Relaxed structures from a DFT study of interstitial H at the 30° Shockley partial in Ge (Fd-3m)

They can include metastable forms and reference structures, such as a clean host or a free molecule. Learned potentials proposed many of the starting structures, and made any amorphous part.

The defect in the dipole's cell (Ge576H, charge +1), relaxed in r2SCAN:
577
Lattice="21.4749 -19.7064 0.976 20.3655 19.7064 -0.8394 0 0 16.0607" pbc="T T T"
Ge 12.52 9.415 -0.335
Ge 28.772 10.256 -0.281
Ge 17.227 6.143 -0.162
Ge 26.493 6.966 -0.193
Ge 26.473 9.415 -0.199
Ge 14.859 10.228 -0.211
Ge 14.893 12.697 -0.182
Ge 21.94 2.861 -0.056
Ge 17.279 3.685 -0.095
Ge 24.242 3.689 -0.085
Ge 24.188 6.143 -0.139
Ge 19.548 6.958 -0.135
Ge 19.529 9.416 -0.147
Ge 21.848 10.234 -0.145
Ge 21.856 12.692 -0.113
Ge 17.229 13.515 -0.119
Ge 24.17 13.514 -0.142
Ge 24.207 15.971 -0.074
Ge 17.289 15.976 -0.039
Ge 19.627 16.809 -0.019
Ge 19.743 -0.417 0.084
Ge 15.199 0.403 0.072
Ge 22.04 0.406 0.059
Ge 12.934 -0.43 0.152
Ge 12.969 -2.901 0.286
Ge 26.874 -2.85 0.273
Ge 29.315 -6.958 0.433
Ge 10.748 -6.301 0.46
Ge 10.741 -3.895 0.459
Ge 8.411 -7.02 0.584
Ge 31.682 -6.19 0.559
Ge 6.143 -2.895 0.703
Ge 31.86 -3.743 0.821
Ge 34.159 -2.827 0.943
Ge 6.203 -0.41 0.878
Ge 3.947 0.428 0.978
Ge 41.296 -0.425 1.112
Ge 39.013 0.42 1.175
Ge 4.233 2.886 1.204
Ge 6.602 3.684 1.283
Ge 34.28 -0.368 1.364
Ge 6.647 6.151 1.369
Ge 34.567 3.773 1.497
Ge 34.586 6.212 1.54
Ge 8.997 6.933 1.581
Ge 32.263 3.005 1.713
Ge 13.715 6.133 1.748
Ge 29.958 7.014 1.669
Ge 29.944 9.453 1.694
Ge 11.356 10.236 1.656
Ge 9.599 -0.654 1.793
Ge 11.435 2.808 1.753
Ge 13.755 3.667 1.831
Ge 27.667 6.159 1.8
Ge 16.043 6.955 1.83
Ge 16.034 9.418 1.812
Ge 25.314 10.229 1.818
Ge 25.315 12.679 1.845
Ge 18.458 2.862 1.937
Ge 25.416 2.871 1.921
Ge 20.769 3.681 1.94
Ge 27.708 3.704 1.853
Ge 20.714 6.137 1.882
Ge 23.026 6.957 1.87
Ge 23.004 9.411 1.859
Ge 18.362 10.235 1.857
Ge 18.381 12.696 1.892
Ge 20.706 13.518 1.906
Ge 30.107 -0.383 2.005
Ge 25.545 0.415 2.014
Ge 20.757 15.976 1.982
Ge 23.078 16.808 1.958
Ge 16.285 -0.421 2.133
Ge 23.247 -0.417 2.055
Ge 11.749 0.382 2.133
Ge 18.584 0.408 2.089
Ge 18.766 -16.814 2.194
Ge 21.089 -15.985 2.173
Ge 21.138 -13.527 2.248
Ge 21.063 -3.691 2.207
Ge 16.419 -2.876 2.224
Ge 23.373 -2.871 2.211
Ge 16.528 -12.685 2.306
Ge 23.465 -12.71 2.264
Ge 16.525 -10.235 2.332
Ge 23.478 -10.249 2.296
Ge 18.837 -9.419 2.292
Ge 25.809 -9.437 2.345
Ge 18.811 -6.965 2.279
Ge 25.792 -6.974 2.324
Ge 14.172 -6.164 2.346
Ge 21.124 -6.147 2.268
Ge 14.127 -3.711 2.291
Ge 28.074 -3.694 2.318
Ge 28.122 -6.157 2.414
Ge 9.582 -3.01 2.433
Ge 32.252 0.649 2.363
Ge 30.493 -10.287 2.514
Ge 11.896 -9.458 2.456
Ge 11.882 -7.02 2.48
Ge 30.381 -2.803 2.481
Ge 32.869 -6.99 2.615
Ge 7.256 -6.216 2.612
Ge 7.277 -3.778 2.656
Ge 35.213 -6.18 2.799
Ge 7.578 0.373 2.803
Ge 35.303 -3.716 2.931
Ge 37.651 -2.895 2.971
Ge 2.832 -0.426 2.978
Ge 0.548 0.417 3.041
Ge 37.905 -0.433 3.181
Ge 35.651 0.409 3.285
Ge 7.801 2.821 3.272
Ge 35.704 2.894 3.452
Ge 10.177 6.076 3.626
Ge 33.43 7.015 3.566
Ge 10.172 3.58 3.687
Ge 31.1 3.888 3.687
Ge 31.093 6.295 3.688
Ge 12.515 6.924 3.732
Ge 12.525 9.406 3.694
Ge 28.789 10.239 3.732
Ge 26.505 6.97 3.817
Ge 26.479 9.421 3.813
Ge 14.859 10.23 3.81
Ge 14.887 12.701 3.848
Ge 14.95 2.852 3.884
Ge 28.871 2.895 3.856
Ge 17.271 3.677 3.923
Ge 24.25 3.686 3.927
Ge 17.219 6.137 3.855
Ge 24.199 6.142 3.874
Ge 19.541 6.955 3.881
Ge 19.528 9.414 3.867
Ge 21.847 10.235 3.869
Ge 21.862 12.694 3.9
Ge 17.225 13.514 3.907
Ge 24.18 13.516 3.87
Ge 24.227 15.975 3.936
Ge 28.903 0.422 3.984
Ge 21.949 2.863 3.956
Ge 17.292 15.974 4.003
Ge 19.622 16.809 4.012
Ge 19.792 -0.414 4.085
Ge 26.638 -0.413 4.069
Ge 15.073 0.4 4.12
Ge 22.089 0.409 4.06
Ge 22.22 -16.817 4.173
Ge 17.64 -15.976 4.228
Ge 24.56 -15.988 4.196
Ge 17.591 -3.696 4.231
Ge 24.553 -3.698 4.242
Ge 19.893 -2.869 4.202
Ge 12.766 -0.456 4.231
Ge 17.673 -13.52 4.294
Ge 24.619 -13.527 4.275
Ge 19.988 -12.701 4.266
Ge 26.959 -12.719 4.342
Ge 19.993 -10.243 4.296
Ge 15.367 -9.42 4.35
Ge 22.312 -9.428 4.3
Ge 15.344 -6.971 4.341
Ge 22.289 -6.97 4.285
Ge 24.611 -6.156 4.314
Ge 17.65 -6.149 4.287
Ge 12.97 -2.903 4.308
Ge 26.866 -2.861 4.281
Ge 13.068 -10.261 4.432
Ge 26.984 -10.249 4.367
Ge 29.334 -6.957 4.446
Ge 29.325 -9.441 4.492
Ge 10.7 -6.172 4.484
Ge 10.682 -3.709 4.491
Ge 31.705 -3.614 4.516
Ge 8.407 -7.02 4.601
Ge 31.674 -6.109 4.556
Ge 6.186 -2.925 4.709
Ge 6.4 -0.458 4.824
Ge 34.093 -2.851 4.898
Ge 4.098 0.407 4.942
Ge 32.316 0.64 4.927
Ge 41.234 -0.425 5.176
Ge 4.255 2.876 5.207
Ge 34.455 -0.416 5.261
Ge 38.95 0.418 5.252
Ge 6.616 3.676 5.278
Ge 6.657 6.146 5.373
Ge 34.587 3.782 5.479
Ge 34.593 6.218 5.548
Ge 32.292 2.994 5.595
Ge 9.003 6.933 5.592
Ge 29.953 7.021 5.734
Ge 29.943 9.457 5.736
Ge 11.348 10.261 5.663
Ge 11.404 2.79 5.784
Ge 13.705 6.116 5.772
Ge 27.661 6.162 5.821
Ge 16.036 6.945 5.848
Ge 16.033 9.41 5.828
Ge 25.312 10.228 5.831
Ge 30.265 -0.364 5.913
Ge 18.462 2.863 5.948
Ge 25.411 2.871 5.943
Ge 13.738 3.646 5.854
Ge 27.701 3.709 5.859
Ge 20.716 6.138 5.894
Ge 23.027 6.956 5.879
Ge 23.003 9.41 5.872
Ge 18.363 10.228 5.873
Ge 18.387 12.689 5.907
Ge 25.309 12.676 5.866
Ge 20.712 13.515 5.919
Ge 20.771 3.683 5.951
Ge 20.771 15.974 5.995
Ge 23.093 16.808 5.968
Ge 16.323 -0.422 6.097
Ge 23.221 -0.418 6.102
Ge 18.611 0.409 6.069
Ge 25.511 0.415 6.073
Ge 18.757 -16.814 6.22
Ge 21.082 -15.983 6.197
Ge 21.06 -3.692 6.223
Ge 16.423 -2.877 6.229
Ge 23.369 -2.871 6.225
Ge 21.134 -13.524 6.267
Ge 16.533 -12.681 6.315
Ge 23.46 -12.703 6.283
Ge 16.526 -10.232 6.347
Ge 23.48 -10.242 6.312
Ge 18.837 -9.418 6.309
Ge 18.809 -6.964 6.298
Ge 25.802 -6.963 6.336
Ge 21.121 -6.147 6.285
Ge 14.132 -3.714 6.311
Ge 28.099 -3.666 6.322
Ge 11.574 0.355 6.256
Ge 11.897 -9.461 6.443
Ge 25.811 -9.429 6.361
Ge 11.886 -7.025 6.442
Ge 14.178 -6.167 6.354
Ge 28.135 -6.137 6.416
Ge 30.429 -2.797 6.41
Ge 30.495 -10.287 6.528
Ge 32.845 -6.959 6.606
Ge 7.248 -6.222 6.633
Ge 9.549 -2.999 6.583
Ge 7.254 -3.786 6.705
Ge 35.188 -6.163 6.818
Ge 35.236 -3.693 6.923
Ge 2.901 -0.424 6.937
Ge 7.391 0.412 6.927
Ge 37.595 -2.885 6.984
Ge 0.617 0.418 7.013
Ge 37.748 -0.415 7.243
Ge 9.529 -0.648 7.258
Ge 7.764 2.844 7.306
Ge 35.448 0.453 7.361
Ge 35.658 2.92 7.473
Ge 10.168 6.08 7.645
Ge 33.433 7.017 7.579
Ge 10.154 3.587 7.708
Ge 31.154 3.709 7.682
Ge 31.14 6.171 7.693
Ge 12.507 6.932 7.745
Ge 12.519 9.416 7.698
Ge 28.772 10.257 7.747
Ge 26.49 6.971 7.831
Ge 26.471 9.419 7.828
Ge 14.857 10.231 7.82
Ge 14.886 12.701 7.848
Ge 29.065 0.455 7.929
Ge 14.966 2.85 7.897
Ge 28.866 2.903 7.862
Ge 17.28 3.684 7.936
Ge 24.24 3.69 7.94
Ge 17.228 6.142 7.87
Ge 24.187 6.144 7.89
Ge 19.548 6.957 7.896
Ge 19.53 9.415 7.884
Ge 21.849 10.233 7.886
Ge 21.857 12.691 7.919
Ge 17.225 13.515 7.912
Ge 24.171 13.513 7.889
Ge 26.76 -0.407 8.049
Ge 21.939 2.862 7.972
Ge 17.286 15.976 7.994
Ge 24.209 15.97 7.959
Ge 19.625 16.809 8.015
Ge 19.741 -0.417 8.112
Ge 15.199 0.402 8.102
Ge 22.038 0.407 8.084
Ge 22.237 -16.816 8.181
Ge 17.617 -15.98 8.248
Ge 24.575 -15.99 8.201
Ge 17.58 -3.694 8.247
Ge 19.88 -2.871 8.215
Ge 12.935 -0.43 8.183
Ge 17.662 -13.521 8.312
Ge 24.626 -13.529 8.283
Ge 19.981 -12.703 8.283
Ge 19.993 -10.244 8.312
Ge 22.313 -9.426 8.316
Ge 22.294 -6.967 8.298
Ge 17.638 -6.149 8.304
Ge 24.616 -6.15 8.324
Ge 24.558 -3.69 8.25
Ge 12.97 -2.901 8.316
Ge 26.878 -2.86 8.282
Ge 26.967 -12.726 8.351
Ge 26.986 -10.254 8.379
Ge 13.051 -10.243 8.447
Ge 15.361 -9.426 8.366
Ge 15.333 -6.976 8.359
Ge 29.324 -9.438 8.503
Ge 29.328 -6.953 8.454
Ge 10.748 -6.301 8.49
Ge 10.741 -3.895 8.489
Ge 31.676 -3.598 8.483
Ge 8.411 -7.019 8.614
Ge 31.663 -6.096 8.564
Ge 6.144 -2.895 8.735
Ge 34.042 -2.83 8.921
Ge 6.204 -0.41 8.91
Ge 3.948 0.428 9.009
Ge 41.295 -0.425 9.145
Ge 39.012 0.419 9.207
Ge 4.233 2.886 9.235
Ge 6.603 3.685 9.313
Ge 34.267 -0.381 9.378
Ge 6.648 6.152 9.399
Ge 34.566 3.775 9.524
Ge 34.586 6.213 9.569
Ge 8.997 6.935 9.611
Ge 32.258 3.014 9.738
Ge 29.957 7.019 9.697
Ge 29.944 9.456 9.723
Ge 11.348 10.261 9.674
Ge 9.6 -0.654 9.824
Ge 11.435 2.808 9.784
Ge 13.715 6.133 9.779
Ge 27.662 6.173 9.825
Ge 16.034 9.419 9.841
Ge 25.315 10.228 9.849
Ge 25.411 2.874 9.947
Ge 13.755 3.667 9.863
Ge 27.698 3.724 9.867
Ge 20.715 6.136 9.913
Ge 16.043 6.955 9.86
Ge 23.027 6.956 9.9
Ge 23.005 9.41 9.889
Ge 18.362 10.235 9.888
Ge 18.38 12.696 9.921
Ge 25.316 12.678 9.876
Ge 20.705 13.517 9.936
Ge 30.092 -0.376 10.023
Ge 25.537 0.418 10.03
Ge 18.458 2.861 9.967
Ge 20.77 3.681 9.97
Ge 20.756 15.976 10.013
Ge 23.078 16.807 9.99
Ge 23.241 -0.415 10.081
Ge 18.585 0.407 10.119
Ge 18.766 -16.814 10.225
Ge 21.089 -15.985 10.204
Ge 21.054 -3.692 10.232
Ge 23.361 -2.869 10.227
Ge 16.286 -0.421 10.163
Ge 11.749 0.381 10.163
Ge 21.138 -13.527 10.278
Ge 16.527 -12.684 10.336
Ge 23.465 -12.71 10.294
Ge 23.478 -10.248 10.325
Ge 18.836 -9.419 10.322
Ge 18.81 -6.965 10.309
Ge 25.792 -6.972 10.35
Ge 21.123 -6.147 10.296
Ge 14.128 -3.71 10.322
Ge 28.071 -3.685 10.331
Ge 16.42 -2.876 10.254
Ge 16.525 -10.234 10.362
Ge 25.808 -9.436 10.373
Ge 14.173 -6.164 10.377
Ge 28.12 -6.15 10.427
Ge 30.387 -2.809 10.386
Ge 32.243 0.656 10.366
Ge 30.493 -10.285 10.54
Ge 11.897 -9.456 10.486
Ge 11.882 -7.019 10.51
Ge 9.583 -3.01 10.464
Ge 32.848 -6.958 10.605
Ge 7.257 -6.216 10.642
Ge 7.279 -3.778 10.687
Ge 35.195 -6.168 10.82
Ge 7.579 0.374 10.833
Ge 35.242 -3.7 10.91
Ge 37.611 -2.894 10.985
Ge 2.832 -0.427 11.01
Ge 0.548 0.417 11.071
Ge 37.893 -0.436 11.208
Ge 35.637 0.405 11.304
Ge 7.802 2.822 11.302
Ge 35.699 2.891 11.478
Ge 33.431 7.018 11.596
Ge 10.173 3.581 11.717
Ge 31.099 3.899 11.711
Ge 10.177 6.077 11.655
Ge 31.093 6.303 11.717
Ge 12.52 9.417 11.711
Ge 12.513 6.933 11.758
Ge 26.505 6.971 11.849
Ge 26.479 9.421 11.845
Ge 14.856 10.236 11.836
Ge 28.789 10.239 11.763
Ge 14.95 2.852 11.915
Ge 28.856 2.934 11.87
Ge 17.22 6.137 11.885
Ge 24.199 6.143 11.905
Ge 19.542 6.955 11.912
Ge 19.528 9.414 11.897
Ge 21.848 10.235 11.9
Ge 14.882 12.708 11.863
Ge 21.863 12.693 11.93
Ge 17.22 13.517 11.933
Ge 24.181 13.515 11.901
Ge 28.867 0.475 11.963
Ge 21.949 2.863 11.987
Ge 17.272 3.677 11.953
Ge 24.25 3.688 11.956
Ge 17.272 15.978 12.016
Ge 24.228 15.973 11.966
Ge 19.609 16.809 12.035
Ge 19.791 -0.414 12.116
Ge 26.622 -0.402 12.092
Ge 22.088 0.409 12.089
Ge 22.22 -16.817 12.203
Ge 24.56 -15.989 12.226
Ge 19.893 -2.869 12.233
Ge 15.074 0.4 12.151
Ge 17.637 -15.978 12.256
Ge 17.671 -13.521 12.324
Ge 24.618 -13.528 12.305
Ge 19.987 -12.702 12.296
Ge 19.991 -10.244 12.326
Ge 22.311 -9.429 12.329
Ge 22.287 -6.971 12.314
Ge 24.609 -6.157 12.34
Ge 17.65 -6.149 12.318
Ge 17.592 -3.695 12.262
Ge 24.523 -3.7 12.258
Ge 12.971 -2.903 12.339
Ge 26.826 -2.855 12.269
Ge 12.767 -0.456 12.262
Ge 26.959 -12.719 12.371
Ge 26.982 -10.249 12.395
Ge 15.368 -9.419 12.38
Ge 15.345 -6.97 12.372
Ge 31.715 -3.619 12.421
Ge 13.069 -10.259 12.462
Ge 29.323 -9.442 12.517
Ge 29.326 -6.958 12.46
Ge 10.701 -6.172 12.515
Ge 10.684 -3.71 12.522
Ge 8.408 -7.02 12.632
Ge 31.664 -6.112 12.569
Ge 6.187 -2.925 12.739
Ge 34.083 -2.842 12.918
Ge 6.401 -0.459 12.855
Ge 32.316 0.659 12.924
Ge 4.099 0.407 12.972
Ge 41.229 -0.425 13.204
Ge 4.255 2.876 13.237
Ge 34.444 -0.411 13.289
Ge 38.944 0.417 13.277
Ge 6.617 3.676 13.308
Ge 6.657 6.147 13.403
Ge 34.588 3.784 13.506
Ge 32.291 3.004 13.619
Ge 34.593 6.22 13.578
Ge 9.003 6.933 13.621
Ge 11.347 10.261 13.688
Ge 11.404 2.79 13.814
Ge 13.704 6.12 13.798
Ge 29.954 7.021 13.767
Ge 29.943 9.457 13.768
Ge 30.221 -0.257 13.888
Ge 13.738 3.649 13.883
Ge 27.701 3.711 13.894
Ge 20.716 6.138 13.925
Ge 27.661 6.164 13.856
Ge 16.036 6.947 13.876
Ge 23.028 6.956 13.911
Ge 16.032 9.412 13.853
Ge 23.003 9.409 13.903
Ge 18.362 10.229 13.902
Ge 25.313 10.226 13.864
Ge 18.385 12.691 13.932
Ge 25.309 12.675 13.897
Ge 20.711 13.516 13.947
Ge 18.463 2.862 13.979
Ge 25.41 2.875 13.975
Ge 20.773 3.682 13.983
Ge 20.766 15.974 14.018
Ge 23.09 16.808 13.995
Ge 30.215 -2.692 14.061
Ge 16.324 -0.422 14.128
Ge 23.218 -0.417 14.133
Ge 18.613 0.409 14.101
Ge 25.505 0.419 14.102
Ge 18.754 -16.815 14.248
Ge 21.08 -15.984 14.226
Ge 21.132 -13.525 14.297
Ge 16.533 -12.68 14.345
Ge 23.459 -12.705 14.313
Ge 23.477 -10.244 14.342
Ge 18.838 -9.417 14.34
Ge 18.809 -6.964 14.329
Ge 21.121 -6.148 14.316
Ge 14.134 -3.714 14.343
Ge 21.059 -3.692 14.256
Ge 27.991 -3.689 14.326
Ge 16.425 -2.877 14.261
Ge 23.369 -2.871 14.258
Ge 11.574 0.355 14.286
Ge 16.527 -10.231 14.377
Ge 25.809 -9.433 14.391
Ge 25.796 -6.968 14.367
Ge 14.178 -6.167 14.385
Ge 28.133 -6.155 14.438
Ge 11.897 -9.462 14.474
Ge 11.887 -7.025 14.473
Ge 30.494 -10.286 14.554
Ge 32.856 -6.957 14.616
Ge 9.549 -2.999 14.613
Ge 7.249 -6.222 14.664
Ge 7.255 -3.786 14.735
Ge 35.197 -6.167 14.847
Ge 35.235 -3.698 14.939
Ge 37.594 -2.883 15.009
Ge 2.9 -0.424 14.966
Ge 0.615 0.418 15.04
Ge 7.392 0.412 14.957
Ge 9.529 -0.648 15.288
Ge 37.746 -0.414 15.272
Ge 7.764 2.845 15.336
Ge 35.445 0.453 15.39
H 31.137 -3.034 15.479
Ge 35.655 2.921 15.504
Ge 33.434 7.015 15.61
Ge 10.154 3.587 15.738
Ge 31.16 3.703 15.716
Ge 10.168 6.081 15.675
Ge 31.141 6.168 15.725
Ge 12.507 6.932 15.773
Ge 14.965 2.851 15.926
Ge 28.871 2.9 15.898
Ge 29.059 0.447 15.974
Ge 26.752 -0.403 16.081
Ge 22.236 -16.817 16.211
Ge 24.574 -15.991 16.23
Ge 17.616 -15.981 16.277
Ge 17.661 -13.522 16.342
Ge 24.625 -13.53 16.313
Ge 19.98 -12.703 16.314
Ge 19.992 -10.244 16.343
Ge 22.313 -9.427 16.347
Ge 22.294 -6.967 16.33
Ge 17.639 -6.149 16.335
Ge 17.583 -3.694 16.279
Ge 24.556 -3.693 16.287
Ge 19.885 -2.871 16.25
Ge 26.966 -12.728 16.381
Ge 26.984 -10.256 16.41
Ge 15.362 -9.427 16.396
Ge 15.333 -6.976 16.39
Ge 24.618 -6.152 16.359
Ge 13.051 -10.244 16.478
Ge 29.323 -9.444 16.533
